Relaxed surfaces of LaBC7 (Cmcm)

Miller indices refer to the conventional cell with roughly a = 5.1 Å, b = 8.9 Å, c = 8.9 Å. A slab's termination, or an adsorbate's site, needn't be the most stable one. Unless it was free, the lattice is the bulk crystal's, which may come from another functional.

A (001) slab (4 B, 28 C and 4 La atoms), relaxed in r2SCAN with the first 18 atoms held:
36
Lattice="5.0682 0 0 -2.5341 4.4043 0 0 0 32.1814" pbc="T T F"
C 1.294 0.812 12.546
C 3.775 0.812 12.546
C 2.534 1.543 12.546
B 0 1.573 12.546
C 2.534 3.013 12.546
C 0 3.064 12.546
C -1.248 3.764 12.546
C 1.248 3.764 12.546
La 0 0 14.909
C 1.286 0.64 17.272
C 3.783 0.64 17.272
C 2.534 1.34 17.272
C 0 1.391 17.272
B 2.534 2.831 17.272
C 0 2.862 17.272
C -1.24 3.592 17.272
C 1.24 3.592 17.272
La 0 0 19.635
B 2.534 2.851 7.749
C 1.283 0.646 7.77
C 3.785 0.646 7.77
C 0 1.39 7.785
C 2.534 1.351 7.812
C 0 2.874 7.819
C -1.237 3.61 7.783
C 1.237 3.61 7.783
La 0 0.002 10.223
C 1.293 0.819 21.989
C 3.776 0.819 21.989
C 2.534 1.549 22.019
B 0 1.583 21.978
C 2.534 3.018 21.998
C 0 3.071 22.021
C -1.248 3.77 21.999
C 1.248 3.77 21.999
La 0 0.036 24.198

A (011) slab (8 B, 56 C and 8 La atoms), relaxed in r2SCAN with the first 28 atoms held:
72
Lattice="5.0682 0 0 0 12.9203 0 0 0 27.5921" pbc="T T F"
C 2.534 0.325 11.592
C 0 0.36 11.554
B 0 6.661 11.725
C 2.534 6.682 11.703
La 2.534 3.003 12.185
La 0 9.463 12.185
B 0 12.264 12.645
C 2.534 12.243 12.667
C 0 5.645 12.816
C 2.534 5.68 12.778
C 1.294 11.745 13.202
C 3.775 11.745 13.202
C 1.248 5.168 13.328
C 3.82 5.168 13.328
C 1.286 10.755 14.264
C 3.783 10.755 14.264
C 1.24 4.178 14.39
C 3.828 4.178 14.39
C 0 10.243 14.814
C 2.534 10.278 14.776
C 0 3.68 14.925
B 2.534 3.659 14.947
La 0 0 15.407
La 2.534 6.46 15.407
C 0 9.241 15.889
B 2.534 9.261 15.867
C 2.534 2.642 16.038
C 0 2.677 16
La 0 6.426 8.349
La 2.534 12.664 8.451
C 1.263 4.448 8.643
C 3.805 4.448 8.643
C 1.204 10.784 8.763
C 3.864 10.784 8.763
C 2.534 3.846 8.892
C 0 3.779 8.966
C 0 10.125 9.05
B 2.534 10.095 8.982
B 2.534 2.479 9.552
C 0 2.496 9.701
C 0 8.782 9.718
C 2.534 8.753 9.714
C 1.242 1.878 10.053
C 3.826 1.878 10.053
C 1.294 8.197 10.159
C 3.774 8.197 10.159
C 1.253 0.805 11.022
C 3.815 0.805 11.022
C 1.298 7.152 11.15
C 3.77 7.152 11.15
C 1.236 8.77 16.442
C 3.832 8.77 16.442
C 1.281 2.197 16.57
C 3.788 2.197 16.57
C 1.24 7.726 17.433
C 3.828 7.726 17.433
C 1.292 1.125 17.539
C 3.776 1.125 17.539
C 2.534 0.507 17.891
C 2.534 7.141 17.874
C 0 7.17 17.878
B 0 0.523 18.04
C 2.534 5.798 18.542
B 0 5.828 18.61
C 2.534 12.144 18.626
C 0 12.077 18.7
C 1.33 5.139 18.829
C 3.738 5.139 18.829
C 1.271 11.475 18.949
C 3.797 11.475 18.949
La 0 3.259 19.141
La 2.534 9.497 19.243

A (001) slab (8 B, 56 C and 8 La atoms), relaxed in r2SCAN:
72
Lattice="5.0682 0 0 0 8.8085 0 0 0 34.5445" pbc="T T F"
La 0 8.592 8.086
B 0 1.573 10.147
C 2.534 3.022 10.108
C 0 3.068 10.144
C 1.252 3.769 10.115
C 3.816 3.769 10.115
C 1.293 0.81 10.217
C 3.776 0.81 10.217
C 2.534 1.554 10.201
C 1.238 5.197 10.206
C 3.83 5.197 10.206
B 2.534 5.955 10.236
C 0 5.925 10.264
C 0 7.395 10.348
C 2.534 7.45 10.306
C 1.289 8.156 10.315
C 3.779 8.156 10.315
La 0 0.28 12.587
La 2.534 4.083 12.586
C 1.247 5.023 14.848
C 3.821 5.023 14.848
C 0 5.727 14.815
C 2.534 5.774 14.813
B 0 7.221 14.779
C 2.534 7.243 14.886
C 1.294 7.98 14.874
C 3.775 7.98 14.874
C 1.287 0.618 14.999
C 3.781 0.618 14.999
C 2.534 1.322 15.032
C 0 1.37 15.034
C 0 2.838 14.963
C 1.241 3.575 14.978
C 3.828 3.575 14.978
B 2.534 2.817 15.077
La 2.534 4.718 17.266
La 0 8.495 17.278
B 0 1.587 19.467
C 2.534 3.034 19.511
C 0 3.082 19.513
C 1.247 3.787 19.546
C 3.821 3.787 19.546
C 1.293 0.829 19.566
C 3.775 0.829 19.566
C 2.534 1.566 19.582
C 1.241 5.232 19.67
C 3.828 5.232 19.67
C 0 5.97 19.658
C 0 7.438 19.732
C 2.534 7.486 19.73
C 1.287 8.19 19.696
C 3.781 8.19 19.696
B 2.534 5.992 19.765
La 0 0.322 21.959
La 2.534 4.124 21.958
C 1.245 5.057 24.23
C 3.823 5.057 24.23
C 0 5.762 24.238
C 2.534 5.818 24.196
C 0 2.85 24.343
C 1.242 3.595 24.327
C 3.827 3.595 24.327
B 0 7.258 24.308
C 2.534 7.288 24.28
C 1.296 8.016 24.338
C 3.772 8.016 24.338
C 1.282 0.635 24.429
C 3.786 0.635 24.429
C 2.534 1.336 24.401
C 0 1.383 24.436
B 2.534 2.831 24.397
La 2.534 4.621 26.459

A (113) slab (8 B, 56 C and 8 La atoms), relaxed in r2SCAN with the first 27 atoms held:
72
Lattice="5.0813 0 0 -2.5016 16.2181 0 0 0 26.2468" pbc="T T F"
C 1.348 1.629 11.608
C 3.902 1.61 11.621
C -0.061 9.682 11.648
C 2.506 9.676 11.652
La 2.58 13.464 11.843
C 0.073 1.033 12.035
C 2.64 1.028 12.039
C -1.323 9.099 12.066
C 1.232 9.08 12.079
C 1.222 7.87 12.947
B 3.744 7.879 12.941
C -2.443 16.081 12.874
C 0.154 16.083 12.873
La 2.554 3.57 13.123
B -1.138 15.478 13.306
C 1.384 15.487 13.3
C -0.032 7.277 13.373
C 2.451 7.275 13.374
C -0.047 6.107 14.212
C 2.467 6.112 14.208
C -1.153 14.259 14.181
C 1.374 14.277 14.168
La 0.026 9.894 14.404
C 1.205 5.529 14.626
C 3.759 5.511 14.639
C 0.099 13.681 14.595
C 2.666 13.676 14.599
La 2.592 10.906 8.105
C 1.234 15.359 8.617
B -1.344 15.525 8.623
La 2.789 1.273 8.783
C -0.025 14.748 8.816
C 2.471 14.73 8.781
C 2.493 13.346 9.222
C -0.049 13.376 9.297
C -1.304 12.7 9.599
C 1.216 12.725 9.556
C 1.381 5.635 9.867
C 3.908 5.584 9.867
La 0.05 7.641 9.899
C 2.623 4.945 10.048
C 0.117 4.931 10.058
C -1.314 11.434 10.391
B 1.206 11.442 10.365
C 2.6 3.545 10.492
C 0.141 3.564 10.556
C 1.355 2.893 10.829
B 3.921 2.887 10.82
C -0.08 10.834 10.811
C 2.509 10.842 10.803
C 3.751 4.245 15.416
B 1.182 4.251 15.424
C 0.09 12.582 15.524
C 2.688 12.555 15.485
C -0.117 3.572 15.694
C 2.504 3.593 15.753
C -1.15 12.001 15.943
B 1.392 12.013 16.009
C -0.094 2.203 16.18
C 2.482 2.196 16.185
La 2.558 15.773 16.313
C 1.202 1.55 16.363
C 3.717 1.496 16.358
C -1.151 10.748 16.703
C 1.397 10.716 16.766
C 2.666 10.045 16.929
C 0.127 10.083 17.025
C 2.639 8.632 17.278
C 0.145 8.663 17.286
La 2.355 5.867 17.412
B -1.115 7.847 17.415
C 1.384 8.007 17.375

A (023) slab (8 B, 56 C and 8 La atoms), relaxed in r2SCAN with the first 27 atoms held:
72
Lattice="5.0682 0 0 -2.5341 16.2457 0 0 0 26.2268" pbc="T T F"
C 1.286 5.269 11.564
C 3.783 5.269 11.564
C 0 13.211 11.693
C 2.534 13.252 11.663
La 2.534 0.832 11.832
C 0 4.658 12.001
C 2.534 4.699 11.971
C -1.248 12.641 12.1
C 1.248 12.641 12.1
B 2.534 3.487 12.839
C 0 3.462 12.856
C -1.24 11.461 12.945
C 1.24 11.461 12.945
La 0 7.164 13.113
C 1.24 2.867 13.282
C 3.828 2.867 13.282
B 2.534 10.841 13.388
C 0 10.866 13.37
C 1.248 1.687 14.126
C 3.82 1.687 14.126
C 0 9.67 14.226
C 2.534 9.629 14.256
La 2.534 13.496 14.395
C 0 1.117 14.534
C 2.534 1.076 14.563
C -1.286 9.059 14.663
C 1.286 9.059 14.663
La 0 14.606 8.03
B 0 2.098 8.819
C 1.328 2.821 8.766
C 3.74 2.821 8.766
La 0 4.719 8.806
C 2.534 2.12 8.893
C 0 0.626 9.244
C 2.534 0.66 9.252
C 1.238 0.009 9.597
C 3.83 0.009 9.597
C -1.279 9.259 9.81
C 1.279 9.259 9.81
La 2.534 11.323 9.827
C 2.534 8.546 10.032
C 0 8.636 9.962
B 0 7.184 10.418
C -1.296 15.031 10.38
C 1.296 15.031 10.38
C 2.534 7.165 10.556
C 1.293 6.503 10.805
C 3.775 6.503 10.805
B 0 14.403 10.796
C 2.534 14.435 10.808
C 1.294 7.825 15.418
C 3.774 7.825 15.418
B 0 0.002 15.529
C 0 16.179 15.477
C 2.534 7.158 15.665
B 0 7.145 15.802
C -1.236 15.638 15.951
C 1.236 15.638 15.951
C 0 5.69 16.232
C 2.534 5.771 16.171
La 2.534 3.064 16.34
C 1.271 5.058 16.377
C 3.797 5.058 16.377
C -1.248 14.412 16.692
C 1.248 14.412 16.692
C 0 13.745 16.909
C 2.534 13.745 16.961
C -1.334 11.541 17.229
C 1.334 11.541 17.229
B 0 12.255 17.195
C 2.534 12.271 17.175
La 0 9.648 17.34

A (133) slab (12 B, 84 C and 12 La atoms), relaxed in r2SCAN with the first 44 atoms held:
108
Lattice="8.786 0 0 -4.3704 12.1424 0 0 0 27.4999" pbc="T T F"
C 0.807 0.598 11.775
C 3.688 0.603 11.769
B 5.189 0.61 11.761
C 8.104 0.594 11.78
C -1.506 6.554 11.918
C 1.449 6.583 11.882
C 2.889 6.59 11.874
C 5.849 6.567 11.902
La 0.015 3.19 12.326
C -2.834 11.967 12.734
C -1.403 11.955 12.75
C 1.556 11.931 12.779
C 2.996 11.938 12.77
C -0.777 5.781 12.877
C 0.712 5.785 12.872
B 3.627 5.769 12.891
C 5.128 5.776 12.883
La 4.416 8.463 13.315
B -3.582 11.157 13.739
C 3.703 11.151 13.747
C -0.667 11.142 13.758
C 0.822 11.146 13.753
C -1.511 4.995 13.851
C 1.448 4.972 13.88
C 2.88 4.96 13.896
C 5.835 4.989 13.86
La 4.401 1.595 14.304
C -1.404 10.343 14.748
C 1.551 10.372 14.712
C 2.982 10.36 14.728
C -2.844 10.337 14.756
B -0.774 4.175 14.869
C 0.728 4.181 14.861
C 3.609 4.186 14.854
C 5.098 4.19 14.85
La 0.015 6.869 15.293
C 3.718 9.547 15.735
C -0.697 9.556 15.724
B 0.804 9.563 15.716
C 5.207 9.551 15.731
C 1.434 3.394 15.837
C 2.874 3.4 15.829
C 5.834 3.377 15.858
C 7.265 3.365 15.873
La -0.004 6.596 7.883
C 2.745 9.987 8.054
C 1.52 9.758 8.253
C -0.643 4.486 8.703
C 0.764 4.515 8.676
C -2.729 10.318 8.791
C -1.361 10.288 8.838
B 3.702 9.036 8.899
C 0.685 8.905 8.977
C -0.768 8.988 8.999
La 4.426 5.479 9.096
C 5.201 9.186 9.092
C 1.59 3.469 9.247
La 4.199 11.779 9.207
C 7.33 3.446 9.32
C 3.005 3.506 9.378
C 5.907 3.534 9.391
C -1.526 8.058 9.815
B 0.809 2.328 9.862
C -0.722 2.354 9.929
C 1.495 8.056 9.893
C 2.923 8.131 9.88
C -2.944 8.194 9.949
C 3.703 2.484 10.104
C 5.196 2.515 10.095
C 1.542 1.41 10.818
C 7.354 1.483 10.844
B -0.752 7.251 10.832
C 2.978 1.494 10.889
C 5.927 1.551 10.867
C 0.75 7.295 10.858
C 3.629 7.378 10.9
C 5.111 7.379 10.917
La -0.105 10.16 11.142
La 0.066 0.093 16.14
C -2.846 8.711 16.648
C 5.107 2.523 16.749
C -1.424 8.729 16.678
C 1.553 8.735 16.737
C 2.988 8.714 16.686
B 3.607 2.53 16.793
C -0.787 2.604 16.867
C 0.699 2.624 16.859
C 5.798 1.561 17.549
C 2.872 1.545 17.648
C -0.665 7.806 17.581
C 0.811 7.843 17.611
C 3.68 7.827 17.563
B 5.215 7.758 17.577
C 7.203 1.675 17.719
C 1.465 1.679 17.787
C 5.049 0.483 18.128
C 3.649 0.465 18.168
La 4.364 4.949 18.327
C -1.383 6.686 18.263
C 5.995 6.7 18.317
C 1.552 6.845 18.327
C 2.955 6.91 18.341
La -0.058 10.381 18.527
C 0.656 0.874 18.64
B 8.075 0.863 18.619
C -0.67 5.547 18.813
B 0.857 5.614 18.885
La -0.026 3.404 19.529

A (023) slab (8 B, 56 C and 8 La atoms), relaxed in r2SCAN with the first 28 atoms held:
72
Lattice="5.0682 0 0 -2.5341 16.2457 0 0 0 25.1519" pbc="T T F"
La 2.534 13.496 10.651
C 0 1.117 10.79
C 2.534 1.076 10.82
C -1.286 9.059 10.919
C 1.286 9.059 10.919
C 0 16.125 11.675
B 2.534 16.15 11.657
C 1.294 7.879 11.764
C 3.775 7.879 11.764
La 2.534 3.582 11.932
C -1.24 15.531 12.1
C 1.24 15.531 12.1
B 0 7.259 12.207
C 2.534 7.284 12.189
C -1.248 14.35 12.945
C 1.248 14.35 12.945
C 2.534 6.088 13.045
C 0 6.047 13.074
La 0 9.914 13.213
C 2.534 13.739 13.382
C 0 13.781 13.353
C 1.248 5.477 13.482
C 3.82 5.477 13.482
C 2.534 12.543 14.238
B 0 12.568 14.22
C 1.24 4.297 14.326
C 3.828 4.297 14.326
La 0 0 14.495
C 2.534 13.4 8.206
C 0 13.473 8.384
C -1.251 12.729 8.453
C 1.251 12.729 8.453
La 0 15.838 8.636
La 0 7.681 8.732
C 1.264 5.676 8.752
C 3.804 5.676 8.752
C 0 4.956 8.922
C 2.534 5.029 8.855
C -1.233 11.43 9.113
C 1.233 11.43 9.113
B 2.534 3.538 9.172
C 0 3.55 9.371
B 2.534 10.779 9.496
C 1.242 2.868 9.568
C 3.826 2.868 9.568
C 0 10.864 9.594
C 1.254 1.649 10.333
C 3.814 1.649 10.333
C 2.534 9.621 10.477
C 0 9.681 10.488
C -1.298 11.999 14.715
C 1.298 11.999 14.715
C 0 3.709 14.764
B 2.534 3.657 14.767
C -1.288 10.798 15.513
C 1.288 10.798 15.513
C 2.534 2.48 15.693
C 0 2.555 15.69
C 0 10.141 15.808
C 2.534 10.149 15.78
C 1.263 1.94 16.124
C 3.805 1.94 16.124
C 0 8.679 16.101
B 2.534 8.673 16.145
C -1.202 7.956 16.199
C 1.202 7.956 16.199
La 2.534 6.057 16.3
La 0 13.885 16.68
C 1.28 0.64 16.781
C 3.788 0.64 16.781
C 0 16.217 16.863
B 2.534 16.093 17.047
